Relaxed crystal structures

Cu3Pb (Pmmn), relaxed in r2SCAN:
{"group": "Pmmn", "origin": 2, "cell": {"a": 4.177, "b": 5.475, "c": 5.446}, "sites": [["Cu", "2a", 0.25, 0.25, 0.2623], ["Cu", "4e", 0.25, 0.5119, 0.6332], ["Pb", "2b", 0.25, 0.75, 0.1248]]}

Cu3In (Pmmn), relaxed in r2SCAN:
{"group": "Pmmn", "origin": 2, "cell": {"a": 4.295, "b": 5.354, "c": 4.818}, "sites": [["Cu", "2a", 0.25, 0.25, 0.2066], ["Cu", "4e", 0.25, 0.5047, 0.6502], ["In", "2b", 0.25, 0.75, 0.147]]}
